Relaxed structures from a DFT study of the gas-phase protolysis SiH2I2 + N2H4 → SiHI2NHNH2 + H2

They can include metastable forms and fragments. Learned potentials proposed many of the starting structures.

A free molecule (4 H, 2 I, 2 N and 1 Si atoms, singlet), relaxed in ωB97X-D3(BJ):
9
pbc="F F F"
N 0.661 1.219 -0.87
H 1.375 1.346 -0.158
H 1.015 0.568 -1.564
N -0.504 0.684 -0.278
H -1.307 1.283 -0.384
Si -0.537 -0.775 0.58
H -1.909 -1.016 1.063
I 0.196 -2.601 -0.832
I 1.009 -0.707 2.444
